Relaxed structures from a DFT study of one Mn atom on free-standing monolayer 1H-MoSe2 with a vacancy of one Mo and three of its Se neighbours (cut from the upper face)

They can include metastable forms and reference structures, such as a clean host or a free molecule. Learned potentials proposed many of the starting structures, and made any amorphous part.

A slab (MnMo26Se51, net moment 1 μB), relaxed in r2SCAN+rVV10:
78
Lattice="14.8664 8.5831 0 -14.8664 8.5831 0 0 0 17" pbc="T T F"
Se -3.349 13.273 6.535
Se -0.017 13.279 6.494
Se 3.312 13.273 6.535
Se -3.273 1.898 6.628
Se 3.238 1.898 6.629
Se -9.882 7.624 6.581
Se 9.846 7.624 6.581
Se -4.976 10.443 6.639
Se 4.939 10.442 6.639
Se -6.646 13.322 6.63
Se 6.61 13.322 6.629
Se -4.943 4.747 6.69
Se 4.907 4.747 6.691
Se -6.599 7.601 6.654
Se -3.306 7.591 6.701
Se -0.018 7.557 6.747
Se 3.27 7.59 6.702
Se 6.563 7.601 6.654
Se -1.656 10.434 6.663
Se 1.619 10.434 6.663
Se -8.289 10.469 6.653
Se 8.253 10.469 6.652
Se -1.652 4.719 6.765
Se 1.617 4.719 6.766
Se -13.356 7.747 6.916
Se 13.322 7.748 6.917
Mo -1.69 14.251 8.087
Mo 1.654 14.251 8.088
Mo -11.49 8.54 8.218
Mo 11.454 8.54 8.217
Mo -4.951 14.29 8.244
Mo 4.915 14.29 8.244
Mo -6.627 5.699 8.314
Mo 6.591 5.699 8.315
Mo -8.263 8.545 8.302
Mo 8.227 8.545 8.302
Mo -4.971 8.566 8.33
Mo 4.935 8.566 8.33
Mo -9.934 11.402 8.325
Mo -6.616 11.416 8.292
Mo -3.326 11.424 8.282
Mo 3.289 11.424 8.282
Mo 6.58 11.416 8.291
Mo 9.898 11.403 8.323
Mo -0.018 11.467 8.282
Mo -1.8 2.878 8.445
Mo 1.764 2.877 8.446
Mo -3.331 5.715 8.382
Mo -0.018 5.678 8.44
Mo 3.295 5.715 8.384
Mo -1.669 8.564 8.365
Mo 1.633 8.564 8.365
Se -0.018 1.189 9.085
Se -0.018 13.566 9.843
Se -9.945 7.566 9.936
Se 9.909 7.567 9.936
Se -6.581 13.334 9.931
Se 6.546 13.334 9.93
Se -3.254 13.398 9.869
Se 3.218 13.398 9.868
Se -5.014 4.726 9.988
Se 4.979 4.726 9.99
Se -6.632 7.603 9.976
Se -3.344 7.644 10.02
Se -0.018 7.638 10.043
Se 3.308 7.644 10.021
Se 6.597 7.604 9.977
Se -11.526 10.337 10.021
Se 11.49 10.337 10.02
Se -8.255 10.458 9.957
Se -4.964 10.496 9.964
Se -1.661 10.531 9.962
Se 1.625 10.532 9.962
Se 4.928 10.496 9.963
Se 8.219 10.459 9.956
Se -1.734 4.785 10.158
Se 1.698 4.785 10.159
Mn -0.019 3.052 10.507

A slab (MnMo26Se51, net moment 3 μB), relaxed in r2SCAN+rVV10:
78
Lattice="14.8664 8.5831 0 -14.8664 8.5831 0 0 0 17" pbc="T T F"
Se -13.11 7.612 6.682
Se 0.009 13.327 6.843
Se 3.322 13.288 6.841
Se 3.241 1.918 6.93
Se -9.86 7.634 6.857
Se 9.897 7.664 6.935
Se -8.264 10.488 6.95
Se -3.301 13.335 6.89
Se 6.624 13.324 6.93
Se -3.293 1.942 6.951
Se -1.633 4.683 7.004
Se 1.596 4.672 6.996
Se -4.955 4.756 6.973
Se 4.933 4.751 6.974
Se 8.256 4.767 6.964
Se -6.588 7.621 6.957
Se -3.291 7.601 6.99
Se -0.014 7.564 7.018
Se 3.271 7.586 6.992
Se 6.585 7.612 6.976
Se 4.94 10.447 6.956
Se -4.948 10.474 6.966
Se -1.645 10.467 6.983
Se 1.624 10.452 6.967
Se 8.247 10.472 6.97
Se 13.363 7.833 7.175
Mo 1.693 14.343 8.411
Mn -14.382 8.305 8.537
Mo -11.567 8.506 8.454
Mo -1.654 14.324 8.465
Mo 4.93 14.305 8.527
Mo -6.618 5.713 8.612
Mo -3.301 5.687 8.642
Mo 3.27 5.668 8.642
Mo 6.594 5.706 8.627
Mo 9.946 5.743 8.588
Mo -8.266 8.568 8.591
Mo -4.952 8.569 8.633
Mo 4.934 8.557 8.636
Mo 8.245 8.563 8.633
Mo 11.504 8.622 8.579
Mo -9.931 11.408 8.605
Mo -6.606 11.432 8.612
Mo 3.285 11.437 8.586
Mo 6.584 11.428 8.607
Mo 9.891 11.433 8.631
Mo -3.299 11.46 8.613
Mo 0.004 11.482 8.601
Mo -1.7 2.789 8.673
Mo 1.617 2.773 8.657
Mo -0.013 5.63 8.671
Mo -1.656 8.564 8.655
Mo 1.634 8.558 8.65
Se -0.04 1.525 10.071
Se -10.001 7.597 10.196
Se -11.599 10.332 10.232
Se -3.23 13.428 10.222
Se 3.238 13.436 10.172
Se 6.552 13.36 10.233
Se 0.027 13.58 10.16
Se 1.651 4.645 10.316
Se -1.685 4.669 10.318
Se 4.942 4.716 10.279
Se -4.985 4.755 10.285
Se -6.634 7.62 10.271
Se -3.312 7.608 10.302
Se -0.01 7.584 10.309
Se 3.285 7.592 10.298
Se 6.592 7.608 10.291
Se 9.937 7.613 10.273
Se 11.524 10.423 10.31
Se -8.271 10.468 10.261
Se -4.947 10.498 10.275
Se -1.638 10.527 10.274
Se 1.636 10.519 10.27
Se 4.921 10.496 10.268
Se 8.224 10.484 10.28
Se -6.578 13.351 10.254

A slab (MnMo26Se51, net moment 3 μB), relaxed in r2SCAN+rVV10:
78
Lattice="14.8664 8.5831 0 -14.8664 8.5831 0 0 0 17" pbc="T T F"
Se -0.003 13.295 6.748
Se -9.902 7.664 6.801
Se 9.896 7.664 6.801
Se -3.3 13.323 6.781
Se 3.294 13.323 6.781
Se -3.22 1.953 6.865
Se 3.216 1.954 6.865
Se -1.595 4.695 6.922
Se 1.59 4.695 6.922
Se -8.259 4.768 6.854
Se -4.938 4.769 6.879
Se 4.934 4.769 6.879
Se 8.254 4.768 6.855
Se -6.598 7.63 6.872
Se -3.283 7.602 6.903
Se -0.003 7.579 6.935
Se 3.278 7.602 6.902
Se 6.593 7.63 6.872
Se -13.278 7.729 6.892
Se 13.272 7.729 6.893
Se -8.277 10.495 6.865
Se -4.951 10.473 6.865
Se -1.641 10.462 6.886
Se 1.636 10.462 6.886
Se 4.946 10.473 6.865
Se 8.272 10.495 6.865
Mn -0.003 0.439 8.183
Mo -11.547 8.578 8.43
Mo 11.541 8.577 8.43
Mo -1.636 14.294 8.359
Mo 1.63 14.294 8.358
Mo -4.94 2.859 8.526
Mo 4.936 2.859 8.526
Mo -9.955 5.748 8.468
Mo -6.61 5.721 8.524
Mo 6.605 5.721 8.524
Mo 9.95 5.748 8.469
Mo -8.275 8.577 8.515
Mo -4.951 8.577 8.538
Mo 4.946 8.578 8.538
Mo 8.27 8.576 8.515
Mo -6.603 11.44 8.512
Mo 6.598 11.44 8.511
Mo -3.3 11.459 8.51
Mo -0.002 11.475 8.517
Mo 3.295 11.459 8.51
Mo -1.583 2.821 8.598
Mo 1.58 2.822 8.598
Mo -3.291 5.691 8.56
Mo -0.002 5.665 8.604
Mo 3.287 5.692 8.56
Mo -1.65 8.572 8.566
Mo 1.645 8.572 8.566
Se -9.979 7.62 10.147
Se 9.974 7.62 10.148
Se -6.566 13.366 10.146
Se -3.236 13.431 10.108
Se 3.23 13.431 10.107
Se 6.561 13.366 10.146
Se -0.003 13.543 10.1
Se -0.002 1.674 10.2
Se -4.968 4.75 10.193
Se 4.963 4.75 10.193
Se -6.626 7.628 10.182
Se -3.312 7.616 10.211
Se -0.002 7.616 10.234
Se 3.307 7.617 10.211
Se 6.62 7.628 10.182
Se -11.591 10.407 10.168
Se 11.586 10.406 10.168
Se -8.263 10.489 10.17
Se -4.947 10.507 10.177
Se -1.649 10.526 10.185
Se 1.644 10.526 10.185
Se 4.942 10.507 10.177
Se 8.258 10.489 10.17
Se -1.67 4.699 10.252
Se 1.665 4.699 10.252

A slab (MnMo26Se51, net moment 3 μB), relaxed in r2SCAN+rVV10:
78
Lattice="14.8664 8.5831 0 -14.8664 8.5831 0 0 0 17" pbc="T T F"
Se -3.405 13.289 6.732
Se 3.403 13.289 6.732
Se -9.887 7.662 6.845
Se 9.885 7.662 6.846
Se -0.001 13.38 6.804
Se -3.264 1.935 6.883
Se 3.261 1.935 6.883
Se -8.214 4.762 6.889
Se -4.928 4.775 6.925
Se 4.926 4.775 6.925
Se 8.212 4.762 6.889
Se -6.592 7.632 6.915
Se -3.276 7.634 6.947
Se 3.274 7.634 6.947
Se 6.59 7.632 6.915
Se -13.249 7.722 6.898
Se 13.247 7.722 6.898
Se -8.277 10.495 6.908
Se -4.967 10.464 6.906
Se -1.619 10.505 6.937
Se 1.618 10.506 6.937
Se 4.965 10.464 6.906
Se 8.275 10.495 6.908
Se -1.624 4.723 6.951
Se 1.622 4.723 6.95
Se -0.001 7.605 6.983
Mo -1.845 14.298 8.36
Mo 1.843 14.299 8.36
Mo -9.914 5.73 8.493
Mo 9.912 5.73 8.493
Mo -11.538 8.569 8.469
Mo 11.536 8.57 8.47
Mo -3.315 11.47 8.533
Mo 3.313 11.47 8.533
Mo -1.684 2.813 8.599
Mo 1.682 2.813 8.598
Mo -4.939 2.854 8.569
Mo 4.938 2.854 8.569
Mo -6.591 5.725 8.569
Mo -3.285 5.716 8.595
Mo -0.001 5.662 8.627
Mo 3.283 5.717 8.595
Mo 6.589 5.725 8.569
Mo -8.267 8.577 8.56
Mo -4.952 8.58 8.586
Mo -1.645 8.604 8.615
Mo 1.643 8.604 8.615
Mo 4.95 8.58 8.586
Mo 8.265 8.577 8.561
Mo -6.616 11.441 8.555
Mo 6.614 11.441 8.555
Mo -0.001 11.567 8.556
Mn -0.001 16.148 8.708
Se -0.001 1.342 9.581
Se -0.001 13.884 10.07
Se -8.277 4.782 10.189
Se -4.952 4.756 10.234
Se 4.95 4.756 10.234
Se 8.275 4.782 10.189
Se -9.966 7.603 10.181
Se -6.621 7.629 10.231
Se 6.619 7.629 10.232
Se 9.964 7.603 10.182
Se -11.575 10.379 10.225
Se 11.573 10.38 10.226
Se -8.265 10.489 10.218
Se -4.949 10.512 10.214
Se 4.947 10.512 10.214
Se 8.263 10.489 10.219
Se -1.638 10.59 10.219
Se 1.636 10.59 10.219
Se -3.305 13.413 10.166
Se 3.304 13.413 10.165
Se -1.672 4.676 10.262
Se 1.671 4.676 10.262
Se -3.302 7.636 10.258
Se -0.001 7.619 10.268
Se 3.3 7.636 10.258

A slab (MnMo26Se51, net moment 1 μB), relaxed in r2SCAN+rVV10:
78
Lattice="14.8664 8.5831 0 -14.8664 8.5831 0 0 0 17" pbc="T T F"
Se -13.111 7.631 6.683
Se 0.01 13.345 6.843
Se 3.321 13.306 6.841
Se 3.241 1.936 6.929
Se -3.294 1.96 6.95
Se -8.243 4.759 6.929
Se -9.861 7.652 6.858
Se 9.897 7.683 6.934
Se -8.265 10.506 6.949
Se -3.3 13.354 6.89
Se -1.634 4.701 7.002
Se 1.595 4.689 6.995
Se -4.955 4.775 6.972
Se 4.933 4.768 6.973
Se 8.256 4.785 6.962
Se -6.588 7.64 6.956
Se -3.291 7.62 6.99
Se -0.014 7.581 7.017
Se 3.27 7.604 6.991
Se 6.585 7.629 6.974
Se -4.947 10.492 6.965
Se -1.645 10.485 6.983
Se 1.624 10.47 6.966
Se 4.94 10.465 6.955
Se 8.247 10.49 6.968
Se 13.363 7.85 7.174
Mo 1.693 14.362 8.412
Mo -9.937 5.739 8.527
Mn -14.384 8.325 8.536
Mo -11.568 8.525 8.454
Mo -1.652 14.341 8.465
Mo -6.618 5.731 8.611
Mo -3.301 5.705 8.642
Mo 3.27 5.685 8.641
Mo 6.594 5.724 8.626
Mo 9.946 5.761 8.587
Mo -8.266 8.586 8.59
Mo -4.952 8.587 8.632
Mo 1.634 8.576 8.649
Mo 4.933 8.575 8.635
Mo 8.245 8.581 8.632
Mo 11.504 8.64 8.578
Mo -9.931 11.426 8.605
Mo -6.606 11.45 8.611
Mo 6.584 11.446 8.606
Mo -3.299 11.478 8.612
Mo 0.004 11.5 8.601
Mo 3.285 11.455 8.585
Mo 9.891 11.451 8.63
Mo -1.701 2.808 8.672
Mo 1.617 2.791 8.657
Mo -0.013 5.648 8.67
Mo -1.656 8.582 8.654
Se -0.041 1.544 10.07
Se -10.001 7.615 10.196
Se -11.599 10.35 10.232
Se -3.23 13.446 10.221
Se 6.552 13.377 10.232
Se 3.238 13.454 10.173
Se 0.027 13.596 10.161
Se -1.686 4.688 10.317
Se 1.651 4.662 10.315
Se 4.942 4.735 10.278
Se -4.985 4.773 10.284
Se 8.289 4.786 10.253
Se -6.635 7.638 10.271
Se -3.313 7.626 10.301
Se -0.01 7.602 10.308
Se 3.285 7.609 10.297
Se 6.592 7.626 10.29
Se 9.937 7.631 10.272
Se 11.524 10.441 10.309
Se -8.271 10.486 10.26
Se -4.947 10.516 10.274
Se -1.638 10.545 10.274
Se 1.636 10.536 10.27
Se 4.921 10.514 10.267
Se 8.224 10.502 10.278

A slab (MnMo26Se51, net moment 5 μB), relaxed in r2SCAN+rVV10:
78
Lattice="14.8664 8.5831 0 -14.8664 8.5831 0 0 0 17" pbc="T T F"
Se -13.1 7.647 6.682
Se 3.332 13.321 6.84
Se 0.021 13.36 6.842
Se -3.282 1.975 6.95
Se 3.253 1.951 6.929
Se -8.232 4.774 6.928
Se -9.85 7.667 6.856
Se 9.908 7.697 6.934
Se -8.253 10.52 6.948
Se -3.289 13.368 6.888
Se -1.622 4.715 7.002
Se 1.607 4.705 6.994
Se -4.943 4.789 6.972
Se 4.945 4.783 6.973
Se 8.267 4.799 6.962
Se -3.279 7.634 6.989
Se -0.002 7.596 7.017
Se 3.282 7.619 6.991
Se 6.597 7.644 6.974
Se -6.577 7.654 6.955
Se -4.936 10.507 6.964
Se -1.634 10.5 6.981
Se 1.636 10.485 6.965
Se 4.951 10.48 6.954
Se 8.259 10.505 6.968
Se 13.373 7.865 7.174
Mo 1.703 14.377 8.41
Mo -9.925 5.755 8.526
Mn -14.372 8.34 8.538
Mo -11.556 8.539 8.453
Mo -1.642 14.356 8.463
Mo -4.964 2.882 8.63
Mo 4.947 2.857 8.604
Mo -6.607 5.746 8.61
Mo -3.29 5.72 8.641
Mo 3.281 5.7 8.64
Mo 6.606 5.738 8.626
Mo 9.957 5.776 8.587
Mo -8.255 8.601 8.589
Mo -4.941 8.602 8.631
Mo 1.645 8.591 8.649
Mo 4.945 8.59 8.634
Mo 8.256 8.596 8.632
Mo 11.515 8.655 8.579
Mo -6.595 11.464 8.61
Mo -3.288 11.493 8.611
Mo 0.015 11.515 8.6
Mo 3.296 11.471 8.585
Mo 6.595 11.461 8.605
Mo -1.69 2.823 8.673
Mo 1.629 2.807 8.656
Mo -0.002 5.663 8.67
Mo -1.645 8.596 8.653
Se -0.029 1.56 10.07
Se -8.303 4.809 10.231
Se -9.989 7.63 10.195
Se -11.587 10.365 10.231
Se -3.218 13.461 10.22
Se 3.249 13.47 10.171
Se 0.038 13.611 10.159
Se -1.674 4.703 10.318
Se 1.662 4.678 10.315
Se 4.953 4.749 10.278
Se -4.974 4.788 10.283
Se 8.3 4.801 10.252
Se -3.301 7.641 10.301
Se 0.001 7.617 10.308
Se 3.296 7.624 10.297
Se 6.603 7.641 10.29
Se 9.948 7.646 10.272
Se -6.623 7.653 10.27
Se -8.259 10.501 10.259
Se -4.935 10.531 10.273
Se 4.932 10.529 10.267
Se 8.235 10.516 10.278
Se 11.535 10.456 10.31
Se -1.627 10.56 10.273
Se 1.648 10.551 10.269

A slab (MnMo26Se51, net moment 3 μB), relaxed in r2SCAN+rVV10:
78
Lattice="14.8664 8.5831 0 -14.8664 8.5831 0 0 0 17" pbc="T T F"
Se -0.001 1.991 6.683
Se -1.617 16.217 6.848
Se 1.615 16.217 6.847
Se -3.308 1.917 6.863
Se 3.307 1.917 6.862
Se -1.68 4.812 6.883
Se 1.678 4.812 6.882
Se -9.878 7.626 6.897
Se 9.875 7.625 6.897
Se -3.307 13.319 6.909
Se 0 13.312 6.881
Se 3.304 13.319 6.909
Se -4.957 4.758 6.992
Se 4.955 4.758 6.992
Se -6.6 7.624 7.008
Se -3.311 7.641 7.004
Se 3.309 7.641 7.004
Se 6.598 7.624 7.008
Se -0.001 7.667 6.977
Se -8.274 10.488 6.999
Se -4.966 10.483 7.01
Se -1.65 10.497 6.999
Se 1.648 10.497 6.999
Se 4.965 10.482 7.009
Se 8.272 10.488 6.999
Se -6.624 13.336 6.993
Se 6.622 13.336 6.993
Mn 0 0.194 8.248
Mo -1.548 2.855 8.431
Mo 1.548 2.854 8.43
Mo -11.599 8.544 8.458
Mo 11.595 8.542 8.459
Mo -1.645 14.333 8.474
Mo 1.642 14.333 8.474
Mo -4.895 2.833 8.622
Mo 4.894 2.833 8.621
Mo -3.292 5.702 8.628
Mo -0.001 5.697 8.564
Mo 3.289 5.701 8.627
Mo -8.289 8.573 8.637
Mo 8.286 8.573 8.638
Mo -3.302 11.465 8.643
Mo 0 11.484 8.637
Mo 3.3 11.464 8.642
Mo -4.92 14.322 8.591
Mo 4.917 14.323 8.59
Mo -6.602 5.711 8.657
Mo 6.599 5.711 8.658
Mo -4.958 8.581 8.672
Mo -1.651 8.589 8.656
Mo 1.648 8.589 8.655
Mo 4.956 8.581 8.671
Mo -6.621 11.437 8.661
Mo 6.619 11.438 8.66
Se -3.048 1.785 10.159
Se 3.047 1.786 10.159
Se -1.581 4.647 10.208
Se 1.579 4.646 10.207
Se -10.043 7.641 10.229
Se 10.04 7.64 10.231
Se -3.23 13.449 10.234
Se 3.228 13.449 10.233
Se -0.002 13.564 10.208
Se -4.921 4.729 10.297
Se 4.919 4.729 10.297
Se -6.634 7.624 10.313
Se -3.291 7.602 10.31
Se -0.001 7.58 10.278
Se 3.288 7.601 10.31
Se 6.632 7.624 10.313
Se -8.319 10.478 10.297
Se -4.951 10.508 10.317
Se -1.642 10.523 10.304
Se 1.641 10.522 10.304
Se 4.949 10.508 10.317
Se 8.316 10.479 10.297
Se -6.572 13.37 10.286
Se 6.569 13.37 10.285

A slab (MnMo26Se51, net moment 1 μB), relaxed in r2SCAN+rVV10:
78
Lattice="14.8664 8.5831 0 -14.8664 8.5831 0 0 0 17" pbc="T T F"
Se 13.108 7.622 6.682
Se -3.323 13.297 6.841
Se -0.012 13.337 6.843
Se -3.243 1.927 6.929
Se 9.859 7.643 6.858
Se -9.899 7.674 6.934
Se 8.262 10.497 6.949
Se -6.625 13.333 6.93
Se 3.298 13.345 6.89
Se 3.292 1.952 6.95
Se -1.597 4.68 6.995
Se 1.632 4.692 7.003
Se -8.258 4.776 6.963
Se -4.935 4.76 6.973
Se 4.953 4.766 6.972
Se -6.587 7.621 6.975
Se -3.273 7.595 6.992
Se 0.012 7.572 7.018
Se 3.289 7.611 6.99
Se 6.586 7.631 6.957
Se -8.249 10.481 6.969
Se -4.942 10.456 6.955
Se -1.626 10.461 6.966
Se 1.643 10.476 6.983
Se 4.945 10.483 6.966
Se -13.364 7.841 7.174
Mo -1.695 14.353 8.411
Mn 14.381 8.317 8.535
Mo 11.565 8.516 8.454
Mo -4.932 14.314 8.528
Mo 1.651 14.333 8.465
Mo -6.596 5.715 8.627
Mo -3.272 5.676 8.641
Mo 3.299 5.696 8.642
Mo 6.616 5.722 8.611
Mo -9.948 5.752 8.588
Mo -11.506 8.631 8.579
Mo -8.247 8.572 8.632
Mo -4.935 8.566 8.635
Mo -1.636 8.567 8.649
Mo 4.95 8.578 8.632
Mo 8.264 8.577 8.591
Mo -9.893 11.442 8.63
Mo -6.586 11.437 8.607
Mo -3.287 11.446 8.586
Mo 6.604 11.441 8.611
Mo 9.929 11.417 8.605
Mo -0.006 11.491 8.601
Mo 3.297 11.47 8.613
Mo -1.619 2.782 8.657
Mo 1.699 2.799 8.673
Mo 0.011 5.639 8.671
Mo 1.654 8.573 8.654
Se 0.039 1.534 10.071
Se 9.999 7.607 10.196
Se 11.596 10.341 10.232
Se -6.554 13.369 10.233
Se -3.24 13.445 10.173
Se 3.228 13.438 10.221
Se -0.029 13.588 10.161
Se -4.944 4.726 10.279
Se -1.653 4.653 10.316
Se 1.684 4.679 10.318
Se 4.983 4.764 10.284
Se -9.939 7.622 10.272
Se -6.594 7.617 10.291
Se -3.287 7.6 10.298
Se 0.008 7.593 10.309
Se 3.31 7.617 10.302
Se 6.633 7.629 10.271
Se -11.526 10.432 10.31
Se -8.226 10.493 10.279
Se -4.923 10.505 10.268
Se -1.638 10.527 10.27
Se 1.636 10.536 10.274
Se 4.944 10.507 10.274
Se 8.268 10.477 10.26
Se 6.576 13.361 10.253

A slab (MnMo26Se51, net moment 1 μB), relaxed in r2SCAN+rVV10:
78
Lattice="14.8664 8.5831 0 -14.8664 8.5831 0 0 0 17" pbc="T T F"
Mn -0.001 15.458 6.172
Se -3.399 13.314 7.329
Se -0.001 13.306 7.271
Se 3.397 13.314 7.329
Se -3.291 1.998 7.439
Se 3.29 1.998 7.438
Se -9.833 7.682 7.401
Se 9.83 7.682 7.4
Se -1.622 4.746 7.509
Se 1.619 4.746 7.509
Se -8.215 4.786 7.466
Se -4.939 4.807 7.494
Se 4.937 4.807 7.492
Se 8.213 4.786 7.465
Se -3.287 7.638 7.507
Se -0.001 7.609 7.533
Se 3.285 7.638 7.506
Se -6.575 7.655 7.488
Se 6.572 7.655 7.487
Se -8.26 10.521 7.483
Se -4.963 10.487 7.478
Se -1.659 10.473 7.477
Se 1.657 10.474 7.476
Se 4.962 10.487 7.478
Se 8.258 10.521 7.483
Se -13.244 7.81 7.634
Se 13.241 7.81 7.632
Mo -1.797 14.298 8.903
Mo 1.795 14.297 8.904
Mo -11.448 8.631 9.025
Mo 11.445 8.63 9.024
Mo -4.951 2.894 9.135
Mo 4.95 2.894 9.134
Mo -9.91 5.762 9.064
Mo -6.591 5.752 9.146
Mo 6.589 5.752 9.145
Mo 9.907 5.761 9.063
Mo -8.241 8.599 9.132
Mo 8.239 8.599 9.132
Mo -6.606 11.467 9.13
Mo -3.309 11.486 9.104
Mo -0.001 11.491 9.075
Mo 3.307 11.486 9.104
Mo 6.604 11.467 9.13
Mo -1.668 2.843 9.161
Mo 1.668 2.842 9.159
Mo -3.289 5.735 9.162
Mo -0.001 5.684 9.183
Mo 3.287 5.735 9.161
Mo -4.94 8.602 9.159
Mo -1.651 8.601 9.166
Mo 1.649 8.602 9.166
Mo 4.938 8.602 9.158
Se 0 1.32 10.014
Se -0.002 13.634 10.557
Se -3.276 13.463 10.721
Se 3.274 13.463 10.721
Se -1.663 4.695 10.826
Se 1.662 4.695 10.824
Se -8.284 4.809 10.764
Se -4.954 4.783 10.809
Se 4.952 4.783 10.808
Se 8.281 4.809 10.764
Se -9.939 7.632 10.757
Se -3.294 7.648 10.828
Se -0.001 7.631 10.825
Se 3.292 7.648 10.827
Se 9.937 7.632 10.757
Se -6.605 7.656 10.81
Se 6.603 7.656 10.809
Se -11.573 10.42 10.785
Se 11.571 10.419 10.784
Se -8.258 10.518 10.789
Se -4.937 10.538 10.79
Se 4.935 10.538 10.79
Se 8.257 10.517 10.789
Se -1.63 10.575 10.77
Se 1.628 10.575 10.77
